Relaxed structures from a DFT study of the reaction AlMe2(OiPr) → AlMe(OiPr)* + Me* (dissociative adsorption) on bare Si(100), with buckled dimers (p(2×2))

They can include metastable forms and reference structures, such as a clean host or a free molecule. Learned potentials proposed many of the starting structures, and made any amorphous part.

A slab (AlC5H29OSi56), relaxed in r2SCAN+rVV10 with the first 32 atoms held:
92
Lattice="10.8715 0 0 0 10.8715 0 0 0 27.5" pbc="T T F"
H 0.814 0.797 6.007
H 6.227 0.815 6
H 1.92 1.904 6.007
H 7.338 1.927 6
H 3.515 3.532 6.007
H 8.969 3.509 6
H 4.622 4.638 6.007
H 10.08 4.62 6
H 6.25 6.233 6.007
H 0.791 6.251 6
H 7.356 7.339 6.007
H 1.903 7.362 6
H 3.533 8.945 6
H 8.951 8.968 6.007
H 4.644 10.056 6
H 10.057 10.074 6.007
Si 0 0 6.928
Si 5.436 0 6.928
Si 2.718 2.718 6.928
Si 8.154 2.718 6.928
Si 0 5.436 6.928
Si 5.436 5.436 6.928
Si 2.718 8.154 6.928
Si 8.154 8.154 6.928
Si 4.077 1.359 8.287
Si 9.513 1.359 8.287
Si 1.359 4.077 8.287
Si 6.795 4.077 8.287
Si 4.077 6.795 8.287
Si 9.513 6.795 8.287
Si 1.359 9.513 8.287
Si 6.795 9.513 8.287
Si 8.149 0.014 9.643
Si 5.488 2.673 9.634
Si 10.824 2.764 9.639
Si 2.712 5.442 9.649
Si 0.046 8.12 9.645
Si 5.39 8.191 9.647
Si 2.732 10.845 9.641
Si 8.148 5.434 9.651
Si 1.347 1.376 10.882
Si 4.126 4.06 10.902
Si 6.747 6.805 10.933
Si 9.542 9.509 10.916
Si 6.818 1.339 11.088
Si 9.482 4.101 11.089
Si 1.381 6.784 11.09
Si 4.049 9.511 11.106
Si 0.007 0.038 12.247
Si 2.745 2.693 12.175
Si 8.155 8.16 12.217
Si 5.402 5.446 12.291
Si 8.124 2.744 12.499
Si 10.865 5.447 12.474
Si 2.728 8.119 12.536
Si 5.438 10.864 12.478
Si 1.449 3.97 13.612
Si 4.115 1.505 13.735
Si 9.485 6.928 13.736
Si 6.782 9.364 13.737
Si 9.611 1.387 13.763
Si 6.61 4.051 13.797
Si 4.159 6.708 13.848
Si 1.209 9.495 13.755
Si 2.107 0.637 14.464
Si 7.432 6.105 14.494
Si 8.821 10.188 14.486
Si 3.216 4.79 14.934
Si 0.528 2.296 15.016
Si 5.883 7.706 15.173
Si 10.381 8.612 15.168
Si 4.973 3.121 15.253
H 10.058 5.491 16.417
O 2.357 4.939 16.463
H 3.112 7.601 16.467
H 1.431 7.364 17.004
Al 0.95 3.735 17.062
H 4.899 5.842 17.18
C 10.27 4.909 17.321
C 2.479 7.238 17.28
H 9.368 4.332 17.549
C 2.781 5.796 17.603
C 4.217 5.518 17.971
H 2.765 2.276 18.147
H 10.407 5.629 18.135
H 4.377 4.458 18.168
H 2.682 7.857 18.156
H 2.133 5.47 18.423
C 1.797 2.67 18.474
H 1.171 1.808 18.723
H 4.469 6.087 18.867
H 1.968 3.218 19.407

A slab (AlC5H29OSi56), relaxed in r2SCAN+rVV10 with the first 32 atoms held:
92
Lattice="10.8715 0 0 0 10.8715 0 0 0 27.5" pbc="T T F"
H 0.814 0.797 6.007
H 6.227 0.815 6
H 1.92 1.904 6.007
H 7.338 1.927 6
H 3.515 3.532 6.007
H 8.969 3.509 6
H 4.622 4.638 6.007
H 10.08 4.62 6
H 6.25 6.233 6.007
H 0.791 6.251 6
H 7.356 7.339 6.007
H 1.903 7.362 6
H 3.533 8.945 6
H 8.951 8.968 6.007
H 4.644 10.056 6
H 10.057 10.074 6.007
Si 0 0 6.928
Si 5.436 0 6.928
Si 2.718 2.718 6.928
Si 8.154 2.718 6.928
Si 0 5.436 6.928
Si 5.436 5.436 6.928
Si 2.718 8.154 6.928
Si 8.154 8.154 6.928
Si 4.077 1.359 8.287
Si 9.513 1.359 8.287
Si 1.359 4.077 8.287
Si 6.795 4.077 8.287
Si 4.077 6.795 8.287
Si 9.513 6.795 8.287
Si 1.359 9.513 8.287
Si 6.795 9.513 8.287
Si 8.15 0.014 9.644
Si 5.492 2.671 9.635
Si 10.822 2.765 9.64
Si 2.712 5.442 9.647
Si 0.044 8.122 9.646
Si 5.391 8.192 9.646
Si 2.733 10.844 9.64
Si 8.147 5.434 9.651
Si 1.346 1.373 10.878
Si 4.129 4.061 10.897
Si 6.75 6.81 10.933
Si 9.541 9.511 10.92
Si 6.822 1.337 11.094
Si 9.475 4.098 11.091
Si 1.379 6.783 11.088
Si 4.054 9.516 11.105
Si 2.75 2.687 12.163
Si 8.154 8.165 12.224
Si 0.006 0.041 12.252
Si 5.404 5.448 12.285
Si 8.125 2.741 12.515
Si 10.856 5.448 12.469
Si 2.728 8.124 12.525
Si 5.446 10.861 12.486
Si 1.434 3.953 13.587
Si 4.119 1.51 13.733
Si 9.486 6.933 13.738
Si 9.62 1.385 13.783
Si 6.602 4.057 13.802
Si 4.158 6.715 13.831
Si 6.782 9.357 13.759
Si 1.212 9.495 13.752
Si 2.113 0.638 14.456
Si 7.43 6.11 14.501
Si 8.83 10.178 14.506
Si 3.187 4.802 14.886
Si 0.549 2.296 15.036
Si 5.867 7.697 15.195
Si 10.404 8.599 15.182
Si 4.947 3.14 15.254
O 2.326 5.079 16.401
H 10.07 5.692 16.368
H 3.193 6.934 16.623
H 9.243 4.214 16.862
Al 0.911 3.874 17.025
C 10.088 4.872 17.094
C 2.878 6.136 17.304
H 4.853 5.251 17.372
H 0.933 7.022 17.63
H 9.898 5.314 18.077
C 4.073 5.598 18.053
C 1.785 6.657 18.203
H 2.649 2.466 18.3
C 1.673 2.898 18.543
H 3.786 4.77 18.702
H 4.499 6.397 18.663
H 1.015 2.067 18.815
H 2.187 7.49 18.781
H 1.449 5.896 18.912
H 1.802 3.51 19.441

A slab (AlC5H29OSi56), relaxed in r2SCAN+rVV10 with the first 32 atoms held:
92
Lattice="10.8715 0 0 0 10.8715 0 0 0 27.5" pbc="T T F"
H 0.814 0.798 6.007
H 6.227 0.815 6
H 1.92 1.904 6.007
H 7.338 1.927 6
H 3.515 3.532 6.007
H 8.969 3.509 6
H 4.622 4.638 6.007
H 10.08 4.62 6
H 6.25 6.233 6.007
H 0.791 6.251 6
H 7.356 7.339 6.007
H 1.903 7.362 6
H 3.533 8.945 6
H 8.951 8.968 6.007
H 4.644 10.056 6
H 10.057 10.074 6.007
Si 0 0 6.928
Si 5.436 0 6.928
Si 2.718 2.718 6.928
Si 8.154 2.718 6.928
Si 0 5.436 6.928
Si 5.436 5.436 6.928
Si 2.718 8.154 6.928
Si 8.154 8.154 6.928
Si 4.077 1.359 8.287
Si 9.513 1.359 8.287
Si 1.359 4.077 8.287
Si 6.795 4.077 8.287
Si 4.077 6.795 8.287
Si 9.513 6.795 8.287
Si 1.359 9.513 8.287
Si 6.795 9.513 8.287
Si 8.146 0.009 9.643
Si 5.479 2.678 9.642
Si 10.825 2.766 9.642
Si 2.706 5.446 9.643
Si 8.167 5.423 9.646
Si 0.042 8.11 9.643
Si 5.394 8.197 9.64
Si 2.728 10.862 9.645
Si 1.335 1.383 10.899
Si 4.098 4.062 10.906
Si 6.774 6.815 10.901
Si 9.527 9.486 10.909
Si 6.821 1.344 11.089
Si 9.497 4.098 11.106
Si 1.374 6.77 11.095
Si 4.059 9.529 11.094
Si 0.001 0 12.225
Si 2.719 2.716 12.227
Si 5.45 5.425 12.224
Si 8.167 8.131 12.23
Si 5.439 0.007 12.488
Si 8.152 2.717 12.507
Si 0 5.442 12.519
Si 2.713 8.15 12.494
Si 6.662 4.105 13.742
Si 4.195 6.766 13.741
Si 6.831 9.404 13.729
Si 9.672 1.367 13.76
Si 4.085 1.504 13.753
Si 1.362 3.925 13.766
Si 9.478 6.923 13.766
Si 1.215 9.51 13.752
Si 2.032 0.689 14.49
Si 3.433 4.7 14.501
Si 8.893 10.171 14.491
Si 7.583 5.986 14.821
Si 5.913 7.696 15.059
Si 0.46 2.263 15.215
Si 5.024 3.144 15.193
Si 10.439 8.584 15.192
H 8.657 3.912 16.354
H 10.399 5.676 16.44
O 7.708 5.731 16.539
C 8.595 4.698 17.118
C 9.957 5.299 17.365
Al 6.511 6.977 17.417
H 4.701 5.14 17.668
H 10.624 4.534 17.767
H 8.44 8.657 17.827
H 6.947 3.756 18.146
H 9.891 6.125 18.075
C 5.011 6.021 18.237
H 4.14 6.679 18.311
C 7.939 4.152 18.363
C 7.632 8.225 18.423
H 8.557 3.349 18.768
H 7.039 9.053 18.825
H 7.855 4.928 19.128
H 5.243 5.684 19.252
H 8.098 7.726 19.281

A slab (AlC5H29OSi56), relaxed in r2SCAN+rVV10 with the first 32 atoms held:
92
Lattice="10.8715 0 0 0 10.8715 0 0 0 27.5" pbc="T T F"
H 0.814 0.797 6.007
H 6.227 0.815 6
H 1.92 1.904 6.007
H 7.338 1.927 6
H 3.515 3.532 6.007
H 8.969 3.509 6
H 4.622 4.638 6.007
H 10.08 4.62 6
H 6.25 6.233 6.007
H 0.791 6.251 6
H 7.356 7.339 6.007
H 1.903 7.362 6
H 3.533 8.945 6
H 8.951 8.968 6.007
H 4.644 10.056 6
H 10.057 10.074 6.007
Si 0 0 6.928
Si 5.436 0 6.928
Si 2.718 2.718 6.928
Si 8.154 2.718 6.928
Si 0 5.436 6.928
Si 5.436 5.436 6.928
Si 2.718 8.154 6.928
Si 8.154 8.154 6.928
Si 4.077 1.359 8.287
Si 9.513 1.359 8.287
Si 1.359 4.077 8.287
Si 6.795 4.077 8.287
Si 4.077 6.795 8.287
Si 9.513 6.795 8.287
Si 1.359 9.513 8.287
Si 6.795 9.513 8.287
Si 2.727 0.001 9.648
Si 8.141 0.006 9.649
Si 5.473 2.668 9.639
Si 10.846 2.757 9.65
Si 8.194 5.411 9.633
Si 2.692 5.456 9.643
Si 5.396 8.191 9.637
Si 0.021 8.121 9.653
Si 1.353 1.384 10.94
Si 4.076 4.045 10.884
Si 6.813 6.811 10.866
Si 9.507 9.495 10.942
Si 6.81 1.339 11.095
Si 9.522 4.095 11.105
Si 1.349 6.779 11.099
Si 4.055 9.533 11.082
Si 5.458 5.42 12.124
Si 10.867 0.001 12.248
Si 2.674 2.802 12.282
Si 8.125 8.142 12.26
Si 8.179 2.695 12.484
Si 10.866 5.444 12.55
Si 2.712 8.16 12.468
Si 5.432 10.867 12.501
Si 4.209 6.703 13.576
Si 6.78 4.191 13.677
Si 1.226 9.521 13.745
Si 3.998 1.439 13.76
Si 9.684 1.378 13.782
Si 9.422 6.907 13.764
Si 6.769 9.375 13.796
Si 1.408 4.018 13.859
Si 4.714 3.529 14.51
Si 8.844 10.193 14.491
Si 1.968 0.677 14.655
Si 7.637 5.949 14.983
Si 5.865 7.564 15.034
Si 3.142 5.182 15.075
Si 10.392 8.608 15.106
Si 0.415 2.343 15.269
H 2.5 10.617 16.188
O 2.96 8.626 16.406
H 4.946 10.416 16.435
H 8.87 4.573 16.652
C 8.116 5.362 16.709
Al 3.992 7.228 16.67
C 2.933 9.86 16.992
H 7.246 4.977 17.244
H 8.533 6.193 17.281
C 4.302 10.431 17.317
H 4.218 0.585 17.679
H 0.972 9.555 17.814
H 4.776 9.827 18.096
C 1.938 9.947 18.132
H 1.814 0.105 18.472
C 4.206 6.656 18.527
H 4.83 5.762 18.603
H 3.237 6.42 18.977
H 2.303 9.34 18.966
H 4.675 7.434 19.138

A slab (AlC5H29OSi56), relaxed in r2SCAN+rVV10 with the first 32 atoms held:
92
Lattice="10.8715 0 0 0 10.8715 0 0 0 27.5" pbc="T T F"
H 0.814 0.797 6.007
H 6.227 0.815 6
H 1.92 1.904 6.007
H 7.338 1.927 6
H 3.515 3.532 6.007
H 8.969 3.509 6
H 4.622 4.638 6.007
H 10.08 4.62 6
H 6.25 6.233 6.007
H 0.791 6.251 6
H 7.356 7.339 6.007
H 1.903 7.362 6
H 3.533 8.945 6
H 8.951 8.968 6.007
H 4.644 10.056 6
H 10.057 10.074 6.007
Si 0 0 6.928
Si 5.436 0 6.928
Si 2.718 2.718 6.928
Si 8.154 2.718 6.928
Si 0 5.436 6.928
Si 5.436 5.436 6.928
Si 2.718 8.154 6.928
Si 8.154 8.154 6.928
Si 4.077 1.359 8.287
Si 9.513 1.359 8.287
Si 1.359 4.077 8.287
Si 6.795 4.077 8.287
Si 4.077 6.795 8.287
Si 9.513 6.795 8.287
Si 1.359 9.513 8.287
Si 6.795 9.513 8.287
Si 5.472 2.671 9.635
Si 10.851 2.749 9.649
Si 8.2 5.4 9.636
Si 2.683 5.463 9.643
Si 0.003 8.134 9.649
Si 5.417 8.176 9.642
Si 2.742 10.862 9.648
Si 8.13 0.018 9.651
Si 1.361 1.373 10.932
Si 4.081 4.058 10.873
Si 6.837 6.799 10.886
Si 9.486 9.5 10.945
Si 6.799 1.355 11.104
Si 9.52 4.075 11.108
Si 1.324 6.794 11.088
Si 4.083 9.527 11.079
Si 5.45 5.428 12.132
Si 10.823 0.043 12.233
Si 2.677 2.807 12.256
Si 8.085 8.186 12.29
Si 2.715 8.154 12.436
Si 8.181 2.691 12.51
Si 10.847 5.453 12.537
Si 5.462 10.845 12.514
Si 4.181 6.705 13.575
Si 4.02 1.431 13.734
Si 6.786 4.213 13.689
Si 1.295 9.584 13.704
Si 9.58 1.254 13.808
Si 1.406 4.035 13.822
Si 9.353 6.856 13.784
Si 6.849 9.435 13.859
Si 1.902 0.818 14.486
Si 4.726 3.508 14.46
Si 10.124 8.906 14.613
Si 3.155 5.123 15.041
Si 7.504 6.024 15.03
Si 5.736 7.682 15.05
Si 0.349 2.361 15.153
Si 8.529 10.495 15.203
H 0.426 8.379 16.19
O 2.449 8.144 16.411
H 8.846 4.726 16.688
C 8.008 5.424 16.746
Al 3.831 7.097 16.67
C 1.215 8.254 17.026
H 0.831 6.125 17.138
H 7.17 4.921 17.232
H 1.397 10.389 17.251
H 8.302 6.273 17.367
C 0.775 7.009 17.778
C 1.124 9.52 17.853
H 10.619 7.12 18.129
H 0.113 9.67 18.236
C 4.288 6.579 18.502
H 5.295 6.159 18.552
H 1.418 6.851 18.647
H 1.819 9.455 18.694
H 3.6 5.833 18.908
H 4.268 7.449 19.167

A slab (AlC5H29OSi56), relaxed in r2SCAN+rVV10 with the first 32 atoms held:
92
Lattice="10.8715 0 0 0 10.8715 0 0 0 27.5" pbc="T T F"
H 0.814 0.798 6.007
H 6.227 0.815 6
H 1.92 1.904 6.007
H 7.338 1.927 6
H 3.515 3.532 6.007
H 8.969 3.509 6
H 4.622 4.638 6.007
H 10.08 4.62 6
H 6.25 6.233 6.007
H 0.791 6.251 6
H 7.356 7.339 6.007
H 1.903 7.362 6
H 3.533 8.945 6
H 8.951 8.968 6.007
H 4.644 10.056 6
H 10.057 10.074 6.007
Si 0 0 6.928
Si 5.436 0 6.928
Si 2.718 2.718 6.928
Si 8.154 2.718 6.928
Si 0 5.436 6.928
Si 5.436 5.436 6.928
Si 2.718 8.154 6.928
Si 8.154 8.154 6.928
Si 4.077 1.359 8.287
Si 9.513 1.359 8.287
Si 1.359 4.077 8.287
Si 6.795 4.077 8.287
Si 4.077 6.795 8.287
Si 9.513 6.795 8.287
Si 1.359 9.513 8.287
Si 6.795 9.513 8.287
Si 2.721 0.005 9.647
Si 8.141 0.01 9.645
Si 5.481 2.668 9.641
Si 10.832 2.762 9.647
Si 2.704 5.446 9.644
Si 8.185 5.416 9.638
Si 0.029 8.116 9.648
Si 5.394 8.196 9.637
Si 1.345 1.398 10.928
Si 4.086 4.042 10.897
Si 6.791 6.809 10.876
Si 9.512 9.492 10.925
Si 6.822 1.338 11.1
Si 9.508 4.093 11.111
Si 1.358 6.77 11.089
Si 4.062 9.546 11.08
Si 10.868 0.002 12.232
Si 5.511 5.366 12.155
Si 8.143 8.129 12.24
Si 2.711 2.741 12.272
Si 5.417 0.018 12.505
Si 8.153 2.72 12.509
Si 0.007 5.438 12.536
Si 2.706 8.169 12.454
Si 4.226 6.714 13.556
Si 6.659 4.094 13.745
Si 9.675 1.377 13.768
Si 4.101 1.537 13.788
Si 1.422 3.982 13.811
Si 9.443 6.904 13.755
Si 6.808 9.406 13.755
Si 1.222 9.525 13.75
Si 2.045 0.714 14.491
Si 8.883 10.184 14.503
Si 3.404 4.865 14.785
Si 7.697 5.837 14.945
Si 6.001 7.552 14.987
Si 0.473 2.283 15.207
Si 5.046 3.165 15.239
Si 10.417 8.579 15.15
O 3.219 5.767 16.342
Al 3.978 7.442 16.253
H 8.959 4.555 16.643
C 8.195 5.336 16.695
H 0.627 5.472 16.74
H 1.901 8.805 16.94
H 3.371 9.799 16.926
H 2.593 4.023 17.217
H 7.34 4.933 17.241
H 8.604 6.187 17.244
C 2.967 8.815 17.18
C 2.601 5.081 17.503
C 1.19 5.589 17.668
H 1.178 6.642 17.953
H 3.066 8.701 18.265
H 0.683 5.01 18.442
H 4.5 4.901 18.495
C 3.498 5.28 18.7
H 3.554 6.337 18.976
H 3.095 4.739 19.557
